Relaxed structures from a DFT study of AlH(N(CH3)3) adsorbed on Mo(110)

They can include metastable forms and reference structures, such as a clean host or a free molecule. Learned potentials proposed many of the starting structures, and made any amorphous part.

A slab (AlC3H10Mo64N), relaxed in rev-vdW-DF2 with the first 32 atoms held:
79
Lattice="10.9074 0 0 -3.6358 10.2836 0 0 0 25" pbc="T T F"
Mo 0 0 6
Mo 2.727 0 6
Mo 5.454 0 6
Mo 8.181 0 6
Mo -0.909 2.571 6
Mo 1.818 2.571 6
Mo 4.545 2.571 6
Mo 7.272 2.571 6
Mo -1.818 5.142 6
Mo 0.909 5.142 6
Mo 3.636 5.142 6
Mo 6.363 5.142 6
Mo -2.727 7.713 6
Mo 0 7.713 6
Mo 2.727 7.713 6
Mo 5.454 7.713 6
Mo 0.909 1.285 8.226
Mo 3.636 1.285 8.226
Mo 6.363 1.285 8.226
Mo 9.089 1.285 8.226
Mo 0 3.856 8.226
Mo 2.727 3.856 8.226
Mo 5.454 3.856 8.226
Mo 8.181 3.856 8.226
Mo -0.909 6.427 8.226
Mo 1.818 6.427 8.226
Mo 4.545 6.427 8.226
Mo 7.272 6.427 8.226
Mo -1.818 8.998 8.226
Mo 0.909 8.998 8.226
Mo 3.636 8.998 8.226
Mo 6.363 8.998 8.226
Mo 9.986 2.554 10.444
Mo 0.913 5.146 10.437
Mo 2.741 7.733 10.434
Mo 2.727 0.004 10.456
Mo 5.45 0.005 10.463
Mo 8.184 0.005 10.466
Mo 1.813 2.573 10.464
Mo 4.537 2.578 10.464
Mo 7.263 2.574 10.467
Mo -1.814 5.138 10.464
Mo 3.641 5.142 10.467
Mo 6.366 5.143 10.456
Mo -2.718 7.708 10.464
Mo -0.001 7.718 10.467
Mo 5.46 7.71 10.463
Mo -3.63 10.277 10.466
Mo 0.927 1.249 12.602
Mo 3.629 1.302 12.613
Mo 6.363 1.281 12.606
Mo 9.076 1.266 12.592
Mo -0.044 3.795 12.637
Mo 2.757 3.869 12.641
Mo 5.455 3.862 12.618
Mo 8.14 3.862 12.602
Mo 4.565 6.416 12.611
Mo 7.289 6.427 12.613
Mo -0.906 6.461 12.639
Mo 1.853 6.478 12.595
Mo -1.813 9.001 12.618
Mo 0.892 9.014 12.612
Mo 3.634 8.996 12.6
Mo 6.358 8.997 12.606
H -0.13 3.698 14.486
Al 0.917 5.147 14.546
N 0.921 5.199 16.57
H 2.776 6.223 16.639
H -0.892 6.297 16.624
H 1.341 7.277 16.608
H 0.868 3.087 16.734
H 2.506 3.797 16.689
H -1.085 4.523 16.694
C -0.479 5.369 17.043
C 1.754 6.346 17.019
C 1.488 3.924 17.081
H -0.498 5.416 18.145
H 1.763 6.39 18.121
H 1.513 3.94 18.184

A slab (AlC3H10Mo64N), relaxed in rev-vdW-DF2 with the first 32 atoms held:
79
Lattice="10.9074 0 0 -3.6358 10.2836 0 0 0 25" pbc="T T F"
Mo 0 0 6
Mo 2.727 0 6
Mo 5.454 0 6
Mo 8.181 0 6
Mo -0.909 2.571 6
Mo 1.818 2.571 6
Mo 4.545 2.571 6
Mo 7.272 2.571 6
Mo -1.818 5.142 6
Mo 0.909 5.142 6
Mo 3.636 5.142 6
Mo 6.363 5.142 6
Mo -2.727 7.713 6
Mo 0 7.713 6
Mo 2.727 7.713 6
Mo 5.454 7.713 6
Mo 0.909 1.285 8.226
Mo 3.636 1.285 8.226
Mo 6.363 1.285 8.226
Mo 9.089 1.285 8.226
Mo 0 3.856 8.226
Mo 2.727 3.856 8.226
Mo 5.454 3.856 8.226
Mo 8.181 3.856 8.226
Mo -0.909 6.427 8.226
Mo 1.818 6.427 8.226
Mo 4.545 6.427 8.226
Mo 7.272 6.427 8.226
Mo -1.818 8.998 8.226
Mo 0.909 8.998 8.226
Mo 3.636 8.998 8.226
Mo 6.363 8.998 8.226
Mo 1.821 2.576 10.437
Mo 3.65 5.162 10.435
Mo 7.259 10.266 10.444
Mo 2.723 0.003 10.464
Mo 5.446 0.007 10.464
Mo 8.172 0.003 10.466
Mo -0.906 2.567 10.463
Mo 4.549 2.571 10.467
Mo 7.275 2.572 10.456
Mo -1.81 5.137 10.463
Mo 0.908 5.147 10.466
Mo 6.369 5.14 10.463
Mo -2.721 7.706 10.467
Mo 0 7.716 10.456
Mo 2.723 7.718 10.463
Mo 5.457 7.718 10.466
Mo 0.867 1.223 12.636
Mo 3.665 1.301 12.641
Mo 6.364 1.291 12.617
Mo 9.05 1.291 12.602
Mo 5.475 3.846 12.612
Mo -0.001 3.889 12.638
Mo 2.763 3.905 12.595
Mo 8.197 3.856 12.614
Mo -0.905 6.431 12.618
Mo 1.801 6.442 12.611
Mo 4.543 6.426 12.6
Mo 7.267 6.426 12.606
Mo -1.8 8.962 12.602
Mo 0.902 9.015 12.613
Mo 3.636 8.993 12.606
Mo 6.348 8.979 12.592
H 0.825 1.095 14.485
Al 1.793 2.597 14.547
N 1.737 2.676 16.57
H -0.187 3.567 16.558
H 1.924 4.788 16.591
H -0.184 1.785 16.661
H 3.466 3.901 16.665
H 1.913 0.573 16.759
H 3.464 1.46 16.754
C 0.316 2.699 17.007
C 2.429 3.913 17.022
C 2.426 1.477 17.114
H 0.263 2.763 18.106
H 2.408 3.969 18.123
H 2.415 1.505 18.217

A slab (AlC3H10Mo64N), relaxed in rev-vdW-DF2 with the first 32 atoms held:
79
Lattice="10.9074 0 0 -3.6358 10.2836 0 0 0 25" pbc="T T F"
Mo 0 0 6
Mo 2.727 0 6
Mo 5.454 0 6
Mo 8.181 0 6
Mo -0.909 2.571 6
Mo 1.818 2.571 6
Mo 4.545 2.571 6
Mo 7.272 2.571 6
Mo -1.818 5.142 6
Mo 0.909 5.142 6
Mo 3.636 5.142 6
Mo 6.363 5.142 6
Mo -2.727 7.713 6
Mo 0 7.713 6
Mo 2.727 7.713 6
Mo 5.454 7.713 6
Mo 0.909 1.285 8.226
Mo 3.636 1.285 8.226
Mo 6.363 1.285 8.226
Mo 9.089 1.285 8.226
Mo 0 3.856 8.226
Mo 2.727 3.856 8.226
Mo 5.454 3.856 8.226
Mo 8.181 3.856 8.226
Mo -0.909 6.427 8.226
Mo 1.818 6.427 8.226
Mo 4.545 6.427 8.226
Mo 7.272 6.427 8.226
Mo -1.818 8.998 8.226
Mo 0.909 8.998 8.226
Mo 3.636 8.998 8.226
Mo 6.363 8.998 8.226
Mo 4.55 2.575 10.437
Mo 6.377 5.162 10.435
Mo -0.921 10.266 10.443
Mo 5.449 0.002 10.464
Mo 8.173 0.007 10.465
Mo 10.899 0.003 10.467
Mo -0.906 2.572 10.456
Mo 1.821 2.567 10.464
Mo 7.277 2.572 10.467
Mo -1.812 5.14 10.463
Mo 0.917 5.137 10.463
Mo 3.634 5.146 10.467
Mo -2.723 7.717 10.466
Mo 0.005 7.705 10.466
Mo 2.727 7.716 10.456
Mo 5.449 7.718 10.463
Mo 3.591 1.224 12.636
Mo 0.868 1.291 12.602
Mo 6.391 1.294 12.645
Mo 9.09 1.291 12.618
Mo 8.2 3.845 12.611
Mo 0.018 3.856 12.612
Mo 2.732 3.892 12.635
Mo 5.486 3.908 12.595
Mo -0.913 6.426 12.606
Mo 1.822 6.431 12.617
Mo 4.528 6.444 12.613
Mo 7.27 6.425 12.6
Mo -1.831 8.978 12.592
Mo 0.927 8.962 12.602
Mo 3.629 9.013 12.614
Mo 6.364 8.993 12.606
H 3.436 1.177 14.481
Al 4.579 2.553 14.546
H 2.844 3.947 16.519
H 2.438 2.211 16.614
N 4.514 2.642 16.567
H 5.18 4.655 16.581
H 6.475 3.438 16.706
H 4.202 0.556 16.768
H 5.913 1.064 16.784
C 3.126 2.988 16.974
C 5.458 3.693 17.033
C 4.902 1.321 17.128
H 3.065 3.062 18.073
H 5.421 3.766 18.133
H 4.882 1.36 18.23

A slab (AlC3H10Mo64N), relaxed in rev-vdW-DF2 with the first 32 atoms held:
79
Lattice="10.9074 0 0 -3.6358 10.2836 0 0 0 25" pbc="T T F"
Mo 0 0 6
Mo 2.727 0 6
Mo 5.454 0 6
Mo 8.181 0 6
Mo -0.909 2.571 6
Mo 1.818 2.571 6
Mo 4.545 2.571 6
Mo 7.272 2.571 6
Mo -1.818 5.142 6
Mo 0.909 5.142 6
Mo 3.636 5.142 6
Mo 6.363 5.142 6
Mo -2.727 7.713 6
Mo 0 7.713 6
Mo 2.727 7.713 6
Mo 5.454 7.713 6
Mo 0.909 1.285 8.226
Mo 3.636 1.285 8.226
Mo 6.363 1.285 8.226
Mo 9.089 1.285 8.226
Mo 0 3.856 8.226
Mo 2.727 3.856 8.226
Mo 5.454 3.856 8.226
Mo 8.181 3.856 8.226
Mo -0.909 6.427 8.226
Mo 1.818 6.427 8.226
Mo 4.545 6.427 8.226
Mo 7.272 6.427 8.226
Mo -1.818 8.998 8.226
Mo 0.909 8.998 8.226
Mo 3.636 8.998 8.226
Mo 6.363 8.998 8.226
Mo 5.466 0.017 10.444
Mo 9.075 5.122 10.434
Mo -0.002 7.707 10.437
Mo -0.905 2.566 10.463
Mo 1.817 2.567 10.456
Mo 4.539 2.578 10.467
Mo 7.268 2.566 10.466
Mo 0.91 5.136 10.466
Mo 3.627 5.146 10.464
Mo 6.356 5.144 10.463
Mo 2.723 7.716 10.464
Mo 5.451 7.711 10.456
Mo 8.176 7.713 10.467
Mo -3.629 10.277 10.463
Mo -0.905 10.281 10.464
Mo 4.553 10.281 10.466
Mo 0.916 1.268 12.613
Mo 3.617 1.321 12.602
Mo 6.377 1.304 12.592
Mo 9.089 1.29 12.606
Mo 0.017 3.841 12.611
Mo 2.722 3.853 12.618
Mo 5.458 3.857 12.606
Mo 8.182 3.858 12.6
Mo -0.947 6.378 12.594
Mo 1.818 6.396 12.643
Mo 4.528 6.428 12.614
Mo 7.25 6.437 12.612
Mo -1.849 8.982 12.637
Mo 3.675 8.993 12.602
Mo 6.361 8.992 12.617
Mo 0.951 9.06 12.638
Al 0.023 7.684 14.545
H 0.96 9.207 14.486
H -0.177 5.541 16.639
H -1.74 6.392 16.585
N -0.038 7.655 16.569
H -1.8 8.832 16.607
H 1.903 6.813 16.706
H -0.276 9.759 16.69
H 1.852 8.597 16.754
C -0.728 6.414 17.011
C -0.789 8.851 17.035
C 1.353 7.681 17.095
H -0.78 6.39 18.112
H -0.849 8.85 18.136
H 1.337 7.649 18.197

A slab (AlC3H10Mo64N), relaxed in rev-vdW-DF2 with the first 32 atoms held:
79
Lattice="10.9074 0 0 -3.6358 10.2836 0 0 0 25" pbc="T T F"
Mo 0 0 6
Mo 2.727 0 6
Mo 5.454 0 6
Mo 8.181 0 6
Mo -0.909 2.571 6
Mo 1.818 2.571 6
Mo 4.545 2.571 6
Mo 7.272 2.571 6
Mo -1.818 5.142 6
Mo 0.909 5.142 6
Mo 3.636 5.142 6
Mo 6.363 5.142 6
Mo -2.727 7.713 6
Mo 0 7.713 6
Mo 2.727 7.713 6
Mo 5.454 7.713 6
Mo 0.909 1.285 8.226
Mo 3.636 1.285 8.226
Mo 6.363 1.285 8.226
Mo 9.089 1.285 8.226
Mo 0 3.856 8.226
Mo 2.727 3.856 8.226
Mo 5.454 3.856 8.226
Mo 8.181 3.856 8.226
Mo -0.909 6.427 8.226
Mo 1.818 6.427 8.226
Mo 4.545 6.427 8.226
Mo 7.272 6.427 8.226
Mo -1.818 8.998 8.226
Mo 0.909 8.998 8.226
Mo 3.636 8.998 8.226
Mo 6.363 8.998 8.226
Mo 4.533 2.554 10.444
Mo 6.368 5.145 10.438
Mo -2.713 7.733 10.434
Mo 2.731 0.005 10.466
Mo 8.181 0.003 10.456
Mo 10.903 0.005 10.463
Mo 1.81 2.574 10.467
Mo 7.267 2.573 10.464
Mo 9.991 2.578 10.464
Mo -1.812 5.143 10.466
Mo 0.912 5.143 10.456
Mo 3.639 5.138 10.464
Mo 0.006 7.711 10.463
Mo 2.735 7.708 10.463
Mo 5.452 7.717 10.467
Mo 1.823 10.277 10.466
Mo 6.38 1.25 12.602
Mo 0.91 1.281 12.606
Mo 3.623 1.266 12.592
Mo 9.083 1.3 12.614
Mo 5.41 3.796 12.637
Mo 0.001 3.862 12.618
Mo 2.687 3.862 12.602
Mo 8.21 3.865 12.645
Mo -0.89 6.416 12.611
Mo 1.837 6.427 12.612
Mo 4.55 6.463 12.635
Mo 7.305 6.48 12.594
Mo -1.819 8.996 12.6
Mo 0.905 8.997 12.606
Mo 3.641 9.002 12.617
Mo 6.346 9.015 12.613
H 5.244 3.762 14.484
Al 6.406 5.122 14.545
H 4.75 6.586 16.539
H 4.28 4.866 16.639
N 6.37 5.219 16.567
H 7.111 7.206 16.562
H 8.361 5.942 16.679
H 5.985 3.146 16.783
H 7.714 3.591 16.77
C 5.001 5.616 16.99
C 7.358 6.237 17.016
C 6.718 3.887 17.128
H 4.956 5.693 18.09
H 7.337 6.316 18.115
H 6.716 3.932 18.23
